Relaxed point defects in Pb5Zr3Ti2O15 (Cm)

Each is one defect in a periodic cell, named by the atoms that it adds and removes. Nearby atoms may have rearranged, and its site needn't be the most stable one. Unless it was free, the lattice is the bulk crystal's, which may come from another functional.

Fe in place of one Ti atom (FeO60Pb20Ti7Zr12, charge +2, atomic moments summing to 2 μB), loosely relaxed in r2SCAN:
100
Lattice="6.7094 2.8896 6.9401 8.6431 -8.6689 0.0107 10.5767 2.8896 -6.9188" pbc="T T T"
O 15.174 -2.829 -6.079
Pb 14.842 0.031 -5.742
O 9.243 1.496 -5.373
O 17.857 -4.372 -5.345
Ti 13.46 -2.997 -5.05
O 11.564 2.916 -4.744
Pb 11.407 0.004 -4.164
Pb 20.01 -2.83 -4.117
O 13.837 -1.417 -4.091
O 13.797 1.425 -4.089
O 13.913 -4.362 -3.973
Zr 18.229 -5.769 -3.768
O 16.238 -5.847 -3.379
O 16.194 0.058 -3.429
Pb 16.304 2.871 -2.78
Pb 16.366 -2.905 -2.72
Pb 7.707 -0.039 -2.732
O 10.13 -4.43 -2.512
O 18.771 -4.243 -2.493
O 18.744 -1.489 -2.505
O 10.121 -1.361 -2.508
O 10.178 1.401 -2.501
Zr 14.356 -5.81 -2.352
Zr 14.343 -0.004 -2.418
O 12.38 -0.009 -1.856
O 12.384 -5.807 -1.83
O 21.014 -2.822 -1.815
Pb 12.245 -2.885 -1.37
Pb 3.548 -0.003 -1.412
Pb 20.87 -0.019 -1.403
Pb 12.183 2.845 -1.393
O 14.929 -1.543 -1.258
O 15.015 -4.316 -1.187
O 6.317 -1.398 -1.222
O 6.332 1.349 -1.204
O 14.943 1.53 -1.244
O 15.029 4.302 -1.199
Ti 10.533 -0.011 -0.954
Ti 10.529 -5.79 -0.919
Ti 19.185 -2.884 -0.909
O 17.394 2.823 -0.659
O 8.681 -5.798 -0.552
O 8.692 0.012 -0.56
O 17.327 -2.879 -0.548
Pb 8.641 -8.638 -0.005
Pb 8.656 -2.888 -0.017
O 2.337 -1.613 -0.02
Pb 17.403 0.067 0.035
O 19.602 1.534 -0.015
Pb 8.617 2.855 -0.012
O 11.017 -7.308 0.188
O 11.032 -4.345 0.186
O 19.687 -4.332 0.183
O 11.053 -1.472 0.178
O 19.642 -1.36 0.2
O 11.066 1.462 0.18
Zr 6.607 -5.756 0.392
Zr 15.333 -2.858 0.381
Zr 6.587 -0.023 0.387
Zr 15.288 2.881 0.375
O 13.322 -2.962 0.867
O 4.593 -0.104 0.856
O 13.331 2.944 0.895
Pb 13.255 -5.578 1.306
Pb 21.912 -3.061 1.338
Pb 13.178 -0.003 1.299
O 15.935 -4.388 1.6
O 7.363 -4.293 1.582
O 7.409 -1.462 1.558
O 15.95 -1.372 1.581
O 16.007 1.413 1.574
O 7.298 1.471 1.579
Ti 11.474 -2.871 1.835
Ti 11.466 2.867 1.837
Ti 2.844 0.126 1.862
O 9.655 -2.877 2.233
O 18.301 0.005 2.216
O 9.633 2.877 2.217
Pb 9.429 -0.038 2.663
Pb 18.108 -2.932 2.836
O 11.96 -4.336 2.895
O 20.581 -4.331 2.901
O 11.971 -1.415 2.868
O 11.962 1.423 2.879
O 11.958 -7.199 2.961
Zr 7.579 -2.883 3.128
Zr 16.269 -5.795 3.164
Zr 16.28 -0.004 3.172
O 14.288 -5.717 3.546
O 14.289 0.013 3.56
Pb 14.41 -2.883 4.214
O 16.863 -4.298 4.438
O 8.171 -1.314 4.372
O 8.172 1.315 4.409
Zr 12.379 -0.002 4.542
Zr 12.414 -5.758 4.576
O 10.376 -0.024 5.035
O 13.022 -4.25 5.741
O 13.013 -1.505 5.711
Fe 8.568 -0.016 5.778

Fe in place of one Ti atom (FeO60Pb20Ti7Zr12, charge +4, atomic moments summing to 2 μB), loosely relaxed in r2SCAN:
100
Lattice="6.7094 2.8896 6.9401 8.6431 -8.6689 0.0107 10.5767 2.8896 -6.9188" pbc="T T T"
O 15.208 -2.905 -5.916
O 9.1 1.602 -5.409
O 18.029 -4.272 -5.342
Ti 13.439 -2.991 -5.054
O 11.643 2.889 -4.512
Pb 19.955 -2.775 -4.194
Pb 11.482 -0.123 -4.226
O 13.761 -1.33 -4.09
O 13.948 1.617 -4.086
O 13.744 -4.291 -3.866
Zr 18.218 -5.766 -3.767
O 16.23 -5.613 -3.423
O 16.25 0.157 -3.174
Pb 15.857 2.862 -3.008
Pb 16.34 -3.078 -2.77
Pb 7.956 -0.05 -2.813
O 10.248 -4.553 -2.575
O 18.604 -4.143 -2.491
O 10.083 -1.396 -2.501
O 18.846 -1.364 -2.516
O 9.963 1.413 -2.457
Zr 14.351 -5.877 -2.361
Zr 14.348 -0.108 -2.413
O 12.307 0.065 -1.991
O 20.966 -2.89 -1.801
O 12.514 -6.109 -1.52
Pb 20.81 -0.076 -1.436
Pb 12.471 2.792 -1.429
Pb 12.406 -2.875 -1.313
O 6.594 1.376 -1.265
O 14.811 4.22 -1.299
O 14.972 -4.317 -1.174
O 6.655 -1.457 -1.211
Pb 3.147 -0.101 -1.235
O 14.639 1.546 -1.211
Ti 10.49 -5.693 -1.127
O 14.705 -1.547 -1.135
Ti 19.191 -2.939 -0.974
Ti 10.646 -0.029 -0.929
O 8.668 -5.86 -0.69
O 17.268 -2.707 -0.554
O 17.231 2.734 -0.579
O 8.833 0.014 -0.375
Pb 8.661 -2.809 -0.072
Pb 17.397 -0.283 -0.084
Pb 8.883 2.653 -0.117
O 19.816 1.62 0.021
O 11.057 -4.451 0.147
O 19.547 -4.247 0.238
O 11.156 -1.469 0.18
O 19.587 -1.313 0.216
O 11.12 1.492 0.173
Zr 6.621 -0.001 0.269
Zr 15.351 2.879 0.346
O 10.885 -7.419 0.356
Zr 6.55 -5.714 0.402
Zr 15.326 -2.988 0.423
O 2.294 -1.353 0.45
O 4.572 0.009 0.556
O 13.28 3.085 0.816
O 13.322 -2.985 0.945
Pb 4.195 -2.825 0.994
Pb 12.91 -5.783 1.066
Pb 21.969 -3.094 1.259
Pb 13.574 -0.024 1.307
O 15.882 -1.334 1.511
O 7.36 -4.267 1.592
O 7.385 -1.399 1.583
O 7.352 1.393 1.641
O 15.65 1.432 1.726
O 16.086 -4.271 1.799
Fe 2.68 0.008 1.762
Ti 11.586 2.791 1.837
Ti 11.503 -2.813 1.888
O 18.231 0.167 2.136
O 9.656 -2.764 2.153
O 9.734 2.835 2.225
Pb 9.408 -0.127 2.374
Pb 18.277 -3.306 2.534
O 3.343 1.345 2.78
O 11.864 -4.353 2.923
O 20.609 -4.315 2.906
O 12.202 1.44 2.886
O 11.939 -1.45 3.018
Zr 7.548 -2.856 3.103
Zr 16.38 -0.06 3.145
Zr 7.546 2.794 3.1
O 14.376 -0.251 3.639
O 14.298 -5.779 3.662
Pb 14.223 -2.746 4.102
O 8.372 -1.269 4.323
Zr 12.376 -5.713 4.525
O 17.188 -4.517 4.535
Zr 12.442 0.103 4.538
O 8.216 1.51 4.631
O 10.603 0.72 5.315
O 12.884 -1.51 5.737
O 12.957 -4.343 5.846
Ti 8.372 -0.082 5.759
Pb 15.196 -5.527 6.82

Fe in place of one Ti atom (FeO60Pb20Ti7Zr12, charge -4, atomic moments summing to 3.9 μB), loosely relaxed in r2SCAN:
100
Lattice="6.7094 2.8896 6.9401 8.6431 -8.6689 0.0107 10.5767 2.8896 -6.9188" pbc="T T T"
O 15.282 -2.99 -6.076
Pb 15.006 0.123 -5.642
O 17.921 -4.377 -5.337
O 9.242 1.467 -5.33
Ti 13.426 -2.847 -5.17
O 11.515 2.839 -4.697
Pb 20.195 -3.025 -4.155
Pb 11.541 0.232 -4.209
O 13.869 -4.436 -4.053
O 13.974 -1.514 -3.992
O 13.792 1.214 -4.017
Zr 18.205 -5.774 -3.761
O 16.257 0.077 -3.353
O 16.263 -5.795 -3.273
Pb 7.527 0.052 -2.8
Pb 16.251 -2.918 -2.745
Pb 16.296 2.862 -2.736
O 10.114 -4.414 -2.526
O 18.851 -4.283 -2.497
O 18.725 -1.507 -2.456
O 10.223 1.383 -2.52
Zr 14.289 -5.779 -2.439
O 10.105 -1.423 -2.441
Zr 14.346 -0.011 -2.397
O 12.345 -5.78 -1.859
O 21.027 -2.818 -1.843
O 12.391 -0.09 -1.819
Pb 12.18 -2.795 -1.409
Pb 12.266 2.89 -1.369
Pb 3.58 0.005 -1.326
Pb 20.898 -0.038 -1.349
O 14.937 -4.268 -1.237
O 15.044 -1.531 -1.225
O 6.335 -1.385 -1.231
O 6.252 1.357 -1.233
O 14.889 1.533 -1.238
O 14.914 4.268 -1.212
Ti 10.528 -5.742 -1.006
Ti 19.143 -2.905 -1.001
Ti 10.486 0.017 -1.016
O 8.673 -5.748 -0.568
O 17.319 -2.986 -0.551
O 8.652 0.075 -0.598
O 17.248 2.822 -0.592
Pb 8.739 -8.632 0.049
Pb 17.26 -5.759 0.009
Pb 8.693 -2.89 -0.005
Pb 17.354 -0.009 0.044
O 11.027 -7.17 0.132
O 2.398 -1.539 0.129
O 11.028 -4.297 0.168
O 19.745 -4.315 0.215
O 11.007 -1.48 0.197
O 19.675 -1.438 0.191
O 11.077 1.427 0.202
O 19.638 1.369 0.231
Zr 6.666 -5.775 0.37
Zr 15.261 -2.894 0.387
Zr 6.669 0 0.379
Zr 15.313 2.893 0.385
O 13.295 -2.839 0.853
O 4.698 -0.054 0.872
O 13.321 2.843 0.854
Pb 13.058 -5.815 1.312
Pb 21.681 -2.865 1.268
Pb 13.078 0.077 1.259
O 15.946 -4.406 1.553
O 7.294 -4.26 1.551
O 7.386 -1.46 1.578
O 16.005 -1.475 1.613
O 15.902 1.351 1.557
O 7.322 1.501 1.563
Fe 2.839 0.014 1.726
Ti 11.453 2.896 1.724
Ti 11.48 -2.853 1.788
O 9.64 -2.906 2.21
O 9.622 2.89 2.195
O 18.232 -0.092 2.273
Pb 18.076 -2.765 2.735
Pb 9.449 -0.02 2.765
O 11.871 -6.986 2.909
O 12.003 -4.257 2.894
O 20.676 -4.345 2.928
O 11.919 -1.398 2.871
O 12.011 1.427 2.914
Zr 7.644 -2.944 3.145
Zr 16.284 -5.763 3.174
Zr 16.285 0.058 3.158
O 14.309 -5.792 3.556
O 14.302 -0.075 3.552
Pb 14.384 -2.838 4.183
O 16.806 -4.246 4.419
O 8.224 -1.384 4.373
O 8.177 1.355 4.382
Zr 12.432 -5.769 4.539
Zr 12.407 0.009 4.506
O 10.462 -0.032 5.064
O 13.075 -4.246 5.703
O 13.011 -1.519 5.698
Ti 8.595 -0.041 5.916

Fe in place of one Ti atom (FeO60Pb20Ti7Zr12, charge -3, atomic moments summing to 3.1 μB), loosely relaxed in r2SCAN:
100
Lattice="6.7094 2.8896 6.9401 8.6431 -8.6689 0.0107 10.5767 2.8896 -6.9188" pbc="T T T"
O 15.278 -3.038 -5.955
Pb 14.812 0.046 -5.839
O 17.958 -4.399 -5.393
O 9.32 1.465 -5.336
Ti 13.404 -2.845 -5.136
O 11.585 2.913 -4.638
Pb 20.08 -2.924 -4.151
O 13.797 -4.433 -4.057
Pb 11.317 0.067 -4.121
O 13.896 -1.445 -4.036
O 13.924 1.411 -4.048
Zr 18.174 -5.744 -3.781
O 16.209 -5.739 -3.393
O 16.275 -0.104 -3.211
Pb 16.218 -2.817 -2.756
Pb 7.698 -0.01 -2.739
O 10.128 -4.4 -2.531
O 18.782 -4.26 -2.521
O 18.876 -1.529 -2.512
O 10.064 -1.333 -2.533
O 10.102 1.391 -2.535
Zr 14.342 -5.79 -2.407
Zr 14.335 0.057 -2.417
O 12.36 -5.805 -1.867
O 12.34 -0.007 -1.894
O 21.07 -2.98 -1.813
Pb 20.74 -0.008 -1.475
Pb 12.33 -2.856 -1.353
Pb 3.602 0.012 -1.357
Pb 12.207 2.911 -1.386
O 14.882 -4.247 -1.251
O 14.821 -1.541 -1.245
O 6.306 -1.369 -1.238
O 6.312 1.375 -1.239
O 14.857 1.497 -1.162
O 15.057 4.285 -1.222
Ti 10.541 -5.762 -0.97
Ti 19.137 -2.9 -0.99
Ti 10.536 -0.008 -0.952
O 8.669 -5.703 -0.579
O 17.261 -2.874 -0.606
O 8.664 0.017 -0.562
O 17.256 2.709 -0.518
Pb 8.761 -3.009 -0.014
Pb 0.105 -0.03 -0.002
Pb 17.353 0.245 -0.048
Pb 8.686 2.875 -0.004
O 11.012 -7.192 0.194
O 19.623 -4.407 0.18
O 11.008 -4.28 0.155
O 19.71 -1.528 0.197
O 11.047 -1.449 0.156
O 11.027 1.448 0.151
O 2.458 -1.282 0.271
O 19.733 1.244 0.275
Zr 6.624 -5.8 0.357
Zr 15.316 -2.852 0.377
Zr 6.682 -0.023 0.383
Zr 15.278 2.915 0.38
O 4.694 0.077 0.845
O 13.297 -2.899 0.855
O 13.289 2.878 0.865
Pb 21.685 -2.768 1.223
Pb 13.245 -5.864 1.313
Pb 13.165 0.036 1.307
O 15.95 -4.385 1.528
O 7.273 1.51 1.546
O 7.369 -4.352 1.568
O 7.28 -1.497 1.617
O 15.885 -1.407 1.625
O 15.928 1.402 1.589
Ti 11.51 -2.906 1.818
Ti 2.835 -0.003 1.79
Ti 11.485 2.921 1.795
O 9.652 -2.917 2.178
O 9.607 2.835 2.217
O 18.254 -0.054 2.252
Pb 18.169 -2.756 2.772
Pb 9.459 0.001 2.839
O 11.982 -7.169 2.881
O 11.954 -4.345 2.909
O 20.553 -4.328 2.909
O 11.943 -1.431 2.895
O 11.957 1.404 2.862
Zr 16.312 -5.726 3.139
Zr 7.598 -2.937 3.103
Zr 16.281 0.007 3.151
O 14.302 -5.768 3.495
O 14.293 0.002 3.56
Pb 14.434 -2.897 4.186
Pb 5.92 0.056 4.218
O 8.082 1.37 4.346
O 8.298 -1.512 4.374
Zr 12.428 -5.79 4.52
O 16.778 -4.247 4.452
Zr 12.412 0 4.529
O 10.467 0.059 5.096
O 13.091 -4.285 5.695
O 12.983 -1.511 5.731
Fe 8.604 -0.004 5.916

Fe in place of one Ti atom (FeO60Pb20Ti7Zr12, charge -1, atomic moments summing to 4.8 μB), loosely relaxed in r2SCAN:
100
Lattice="6.7094 2.8896 6.9401 8.6431 -8.6689 0.0107 10.5767 2.8896 -6.9188" pbc="T T T"
O 15.227 -2.977 -6.075
Pb 15.062 0.12 -5.626
O 17.9 -4.372 -5.357
O 9.229 1.462 -5.324
Ti 13.422 -2.871 -5.108
O 11.529 2.849 -4.706
Pb 11.458 0.154 -4.164
O 13.859 -4.368 -4.068
Pb 20.081 -2.94 -4.126
O 13.934 -1.484 -4.026
O 13.821 1.324 -4.037
Zr 18.205 -5.767 -3.772
O 16.212 -5.738 -3.389
O 16.232 0.056 -3.381
Pb 16.312 -2.9 -2.744
Pb 7.719 -0.014 -2.748
Pb 16.362 2.859 -2.741
O 10.138 -4.389 -2.526
O 18.788 -4.253 -2.515
O 18.747 -1.524 -2.506
O 10.061 -1.346 -2.51
O 10.14 1.388 -2.513
Zr 14.324 -5.787 -2.392
Zr 14.342 0.003 -2.39
O 12.363 -5.775 -1.872
O 12.366 -0.038 -1.857
O 21.022 -2.847 -1.843
Pb 12.258 -2.896 -1.374
Pb 20.901 -0.068 -1.369
Pb 12.235 2.873 -1.378
Pb 3.562 -0.013 -1.348
O 14.91 -4.25 -1.24
O 15 -1.501 -1.212
O 6.348 -1.394 -1.229
O 6.302 1.377 -1.229
O 14.922 1.52 -1.227
O 14.961 4.268 -1.206
Ti 10.518 -5.758 -0.972
Ti 10.531 -0.015 -0.954
Ti 19.156 -2.907 -0.948
O 8.667 -5.756 -0.586
O 17.308 -2.928 -0.571
O 8.672 0.028 -0.569
O 17.306 2.829 -0.563
Pb 8.665 -2.864 -0.006
Pb 0.097 0.016 0.024
Pb 17.304 -0.011 0.01
Pb 8.69 2.859 0
O 10.999 -7.234 0.121
O 2.366 -1.489 0.112
O 19.679 -4.364 0.167
O 11.05 -4.329 0.17
O 10.997 -1.483 0.152
O 19.649 -1.456 0.169
O 19.687 1.394 0.174
O 11.031 1.451 0.16
Zr 6.647 -5.773 0.369
Zr 15.293 -2.902 0.388
Zr 6.641 0.007 0.377
Zr 15.29 2.897 0.389
O 13.298 -2.86 0.857
O 4.659 -0.062 0.872
O 13.292 2.864 0.861
Pb 13.107 -5.789 1.316
Pb 21.794 -2.843 1.3
Pb 13.23 0.036 1.319
O 15.887 1.343 1.542
O 15.973 -4.394 1.563
O 7.297 -4.277 1.558
O 7.343 -1.478 1.562
O 15.986 -1.436 1.597
O 7.324 1.482 1.572
Ti 11.489 -2.867 1.824
Ti 11.499 2.894 1.83
Fe 2.848 0.022 1.859
O 9.644 -2.888 2.208
O 18.28 0.016 2.213
O 9.649 2.874 2.203
Pb 18.077 -2.872 2.778
Pb 9.436 -0.005 2.773
O 11.916 -7.103 2.893
O 11.973 -4.301 2.89
O 20.601 -4.319 2.886
O 11.948 -1.403 2.866
O 11.979 1.441 2.885
Zr 7.636 -2.915 3.138
Zr 16.27 -5.778 3.161
Zr 16.299 0.032 3.16
O 14.292 -5.756 3.535
O 14.295 -0.019 3.529
Pb 14.387 -2.888 4.179
O 16.812 -4.237 4.393
O 8.177 -1.365 4.383
O 8.163 1.357 4.396
Zr 12.424 -5.795 4.549
Zr 12.4 -0.001 4.538
O 10.436 -0.004 5.054
O 13.023 -4.25 5.696
O 13.002 -1.515 5.697
Ti 8.595 -0.051 5.962

Fe in place of one Ti atom (FeO60Pb20Ti7Zr12, charge +1, atomic moments summing to 2.8 μB), loosely relaxed in r2SCAN:
100
Lattice="6.7094 2.8896 6.9401 8.6431 -8.6689 0.0107 10.5767 2.8896 -6.9188" pbc="T T T"
O 15.199 -2.917 -6.055
Pb 14.922 0.061 -5.745
O 17.895 -4.393 -5.374
O 9.295 1.455 -5.34
Ti 13.431 -2.935 -5.059
O 11.591 2.898 -4.73
Pb 11.38 0.073 -4.174
Pb 20.021 -2.857 -4.117
O 13.868 -1.424 -4.07
O 13.833 1.42 -4.085
O 13.856 -4.35 -3.998
Zr 18.178 -5.76 -3.782
O 16.208 -5.737 -3.377
O 16.224 0.036 -3.364
Pb 7.673 -0.091 -2.761
Pb 16.291 -2.908 -2.725
O 10.094 -1.294 -2.551
O 10.123 -4.353 -2.506
O 18.792 -4.239 -2.517
O 18.798 -1.483 -2.471
O 10.174 1.446 -2.499
Zr 14.345 -5.819 -2.353
Zr 14.334 0.014 -2.409
O 12.375 0.03 -1.85
O 12.353 -5.757 -1.845
O 21.047 -2.848 -1.8
Pb 12.271 -2.941 -1.379
Pb 3.646 -0.099 -1.38
Pb 20.86 -0.076 -1.419
Pb 12.12 2.826 -1.448
O 6.187 -1.337 -1.261
O 14.923 -4.262 -1.224
O 14.913 -1.514 -1.227
O 14.961 1.544 -1.233
O 15.072 4.309 -1.176
O 6.306 1.405 -1.149
Ti 10.507 -0.041 -0.982
Ti 10.572 -5.831 -0.894
Ti 19.158 -2.9 -0.925
O 17.434 2.79 -0.652
O 8.65 -0.015 -0.587
O 8.702 -5.763 -0.543
O 17.304 -2.938 -0.547
Pb 8.752 -3.012 -0.018
O 2.386 -1.653 0.005
Pb 17.366 0.175 -0.036
O 19.626 1.467 -0.005
Pb 8.604 2.853 -0.022
O 11.028 -7.32 0.189
O 19.681 -4.353 0.183
O 11.009 -4.332 0.191
O 11.041 -1.464 0.155
O 19.683 -1.445 0.209
O 11.028 1.433 0.176
Zr 6.614 -5.768 0.381
Zr 15.326 -2.831 0.385
Zr 6.637 -0.043 0.388
Zr 15.215 2.904 0.394
O 13.304 -2.984 0.857
O 4.611 -0.124 0.855
O 13.292 2.869 0.923
Pb 13.064 0.087 1.226
Pb 13.407 -5.565 1.325
Pb 21.749 -2.876 1.283
O 15.993 1.412 1.529
O 15.812 -4.458 1.561
O 7.386 -4.345 1.62
O 7.38 -1.497 1.574
O 7.318 1.436 1.613
O 15.929 -1.432 1.664
Ti 11.516 -2.899 1.849
Ti 11.448 2.916 1.829
Ti 2.867 0.129 1.876
O 9.678 -2.889 2.237
O 18.286 0.023 2.187
O 9.597 2.932 2.194
Pb 9.462 -0.075 2.644
Pb 18.08 -2.832 2.836
O 12.006 -4.33 2.918
O 20.568 -4.309 2.906
O 11.969 -1.401 2.859
O 11.885 1.44 2.874
O 11.981 -7.218 2.989
Zr 7.587 -2.912 3.124
Zr 16.265 0.029 3.144
Zr 16.315 -5.797 3.18
O 14.324 -5.763 3.564
O 14.285 0.147 3.582
Pb 5.734 -0.004 4.148
Pb 14.504 -2.912 4.212
O 16.794 -4.233 4.42
O 8.211 -1.332 4.375
O 8.202 1.312 4.435
Zr 12.406 -0.036 4.521
Zr 12.427 -5.763 4.577
O 10.391 -0.033 5.041
O 13.073 -4.258 5.734
O 13.042 -1.479 5.741
Fe 8.605 -0.05 5.784
Pb 15.364 -5.775 6.937

Fe in place of one Ti atom (FeO60Pb20Ti7Zr12, charge +3, atomic moments summing to 2.9 μB), loosely relaxed in r2SCAN:
100
Lattice="6.7094 2.8896 6.9401 8.6431 -8.6689 0.0107 10.5767 2.8896 -6.9188" pbc="T T T"
O 15.18 -2.397 -6.093
Pb 14.355 -0.116 -5.917
O 9.154 1.565 -5.408
O 17.856 -4.308 -5.336
Ti 13.376 -3.05 -5.143
O 11.641 2.921 -4.755
O 13.723 -1.322 -4.156
O 13.819 1.414 -4.226
Pb 11.341 0.044 -4.131
O 13.977 -4.298 -4.025
Zr 18.235 -5.725 -3.775
O 16.268 -5.807 -3.357
O 16.177 0.061 -3.393
Pb 15.847 2.949 -3.04
Pb 16.386 -2.93 -2.743
Pb 7.875 0.03 -2.742
O 10.002 -4.481 -2.476
O 18.644 -4.161 -2.483
O 10.059 -1.376 -2.486
O 18.759 -1.388 -2.516
O 10.101 1.409 -2.533
Zr 14.376 -5.816 -2.376
Zr 14.338 -0.065 -2.427
O 12.405 -5.803 -1.851
O 20.956 -2.797 -1.907
O 12.324 -0.005 -1.897
Pb 3.528 -0.047 -1.507
Pb 20.785 0.036 -1.479
Pb 12.417 2.882 -1.385
Pb 12.36 -2.892 -1.326
O 14.734 1.547 -1.266
O 14.67 4.24 -1.252
O 14.972 -4.266 -1.213
O 14.844 -1.526 -1.222
O 6.563 -1.428 -1.179
O 6.333 1.393 -1.151
Ti 10.485 -5.704 -1.133
Ti 19.215 -2.921 -0.996
Ti 10.618 -0.005 -0.907
O 17.177 3.004 -0.742
O 8.716 -5.959 -0.538
O 17.317 -2.726 -0.505
O 8.753 0.126 -0.507
Pb 8.684 -2.82 -0.069
Pb 8.815 2.703 -0.06
Pb 8.644 -8.47 -0.046
Pb 17.358 -0.195 -0.046
O 11.111 -4.437 0.145
O 19.688 -4.243 0.154
O 11.037 -1.463 0.221
O 19.717 -1.29 0.196
O 11.059 1.495 0.223
O 19.431 1.557 0.154
O 11.152 -7.378 0.302
O 2.364 -1.356 0.264
Zr 15.341 2.884 0.34
Zr 6.601 -5.684 0.385
Zr 15.35 -2.974 0.405
Zr 6.585 -0.018 0.357
O 13.32 -2.833 0.872
O 4.656 -0.162 0.94
O 13.306 2.967 0.913
Pb 12.927 -5.828 1.114
Pb 21.999 -3.155 1.293
Pb 13.484 -0.198 1.304
O 15.799 -1.321 1.525
O 7.417 -4.27 1.582
O 7.527 -1.414 1.562
Fe 2.786 -0.006 1.624
O 15.94 1.441 1.61
O 15.962 -4.357 1.717
O 7.435 1.381 1.656
Ti 11.507 -2.854 1.881
Ti 11.562 2.769 1.874
O 18.265 -0.115 2.24
O 9.695 2.945 2.19
O 9.708 -2.944 2.253
Pb 9.378 -0.013 2.447
Pb 9.421 -5.587 2.696
Pb 18.271 -3.225 2.656
O 11.984 -4.433 2.837
O 3.344 1.242 2.804
O 20.582 -4.306 2.896
O 11.989 -1.5 3.026
O 11.937 1.43 3.04
Zr 7.528 -2.856 3.092
Zr 16.345 0.004 3.143
Zr 16.216 -5.822 3.16
O 14.332 -0.085 3.53
O 14.318 -5.955 3.733
Pb 14.41 -2.774 4.13
O 8.314 -1.31 4.355
O 8.488 1.394 4.415
O 16.976 -4.392 4.482
Zr 12.384 -5.675 4.561
Zr 12.482 0.034 4.589
O 13.282 -1.477 5.701
Ti 8.336 -0.024 5.72
O 10.715 0 5.715
O 12.884 -4.236 5.804

Co in place of one Ti atom (CoO60Pb20Ti7Zr12, charge -1), loosely relaxed in r2SCAN:
100
Lattice="6.7094 2.8896 6.9401 8.6431 -8.6689 0.0107 10.5767 2.8896 -6.9188" pbc="T T T"
O 15.212 -2.877 -6.066
Pb 14.724 -0.01 -5.928
O 9.249 1.481 -5.372
O 17.819 -4.327 -5.269
Ti 13.441 -2.941 -5.083
O 11.568 2.886 -4.732
Pb 20.001 -2.888 -4.128
O 13.859 -1.433 -4.07
Pb 11.385 0.012 -4.123
O 13.846 1.433 -4.058
O 13.899 -4.355 -4.019
Zr 18.21 -5.766 -3.797
O 16.218 -5.824 -3.395
O 16.27 0.012 -3.243
Pb 16.343 -2.889 -2.727
Pb 7.758 -0.027 -2.733
Pb 16.344 2.86 -2.734
O 10.127 -4.402 -2.518
O 18.763 -4.264 -2.507
O 18.795 -1.519 -2.506
O 10.099 -1.352 -2.529
O 10.12 1.376 -2.522
Zr 14.348 -5.814 -2.363
Zr 14.35 -0.008 -2.431
O 12.372 -5.77 -1.855
O 12.358 -0.008 -1.878
O 21.023 -2.915 -1.832
Pb 12.285 -2.889 -1.371
Pb 3.561 -0.072 -1.382
Pb 20.869 0.058 -1.376
Pb 12.205 2.906 -1.389
O 14.975 -4.301 -1.218
O 14.856 -1.555 -1.237
O 6.28 -1.372 -1.219
O 6.344 1.386 -1.182
O 14.883 1.519 -1.222
O 14.968 4.283 -1.211
Ti 10.527 -5.8 -0.93
Ti 19.179 -2.862 -0.922
Ti 10.543 -0.004 -0.947
O 8.673 -5.712 -0.56
O 17.311 -2.897 -0.559
O 8.683 -0.015 -0.558
O 17.318 2.857 -0.598
Pb 17.483 0.322 -0.079
Pb 17.469 5.469 -0.064
Pb 17.286 -5.775 -0.011
Pb 8.71 -2.945 -0.006
O 2.354 -1.478 0.081
O 19.649 1.467 0.091
O 11.033 -7.247 0.175
O 11.027 -4.326 0.178
O 19.663 -4.344 0.182
O 11.056 -1.463 0.168
O 19.693 -1.426 0.191
O 11.036 1.459 0.166
Zr 6.644 -5.787 0.39
Zr 15.326 -2.853 0.381
Zr 6.624 -0.032 0.387
Zr 15.261 2.882 0.368
O 13.306 -2.947 0.854
O 4.63 -0.014 0.863
O 13.294 2.92 0.882
Pb 13.205 -5.702 1.305
Pb 21.847 -2.928 1.324
Pb 13.206 0.01 1.314
O 15.929 -4.418 1.565
O 7.361 -4.292 1.589
O 7.394 -1.453 1.607
O 15.948 1.399 1.567
O 7.344 1.451 1.59
O 15.863 -1.448 1.678
Ti 11.507 -2.887 1.829
Ti 2.856 0.052 1.848
Ti 11.472 2.892 1.828
O 9.675 -2.876 2.219
O 18.287 -0.007 2.203
O 9.631 2.891 2.213
Pb 9.402 -0.033 2.69
Pb 18.087 -2.878 2.824
O 11.945 -7.199 2.91
O 11.972 -4.35 2.886
O 20.58 -4.319 2.895
O 11.992 -1.426 2.875
O 11.949 1.429 2.869
Zr 7.601 -2.896 3.139
Zr 16.29 -0.005 3.14
Zr 16.273 -5.787 3.16
O 14.289 -5.79 3.534
O 14.293 0.048 3.569
Pb 14.42 -2.86 4.207
O 16.813 -4.256 4.423
O 8.2 -1.346 4.406
O 8.173 1.35 4.424
Zr 12.385 0.007 4.537
Zr 12.413 -5.755 4.566
O 10.423 0.009 5.099
O 13.023 -4.248 5.72
O 13 -1.492 5.714
Co 8.603 -0.005 5.74
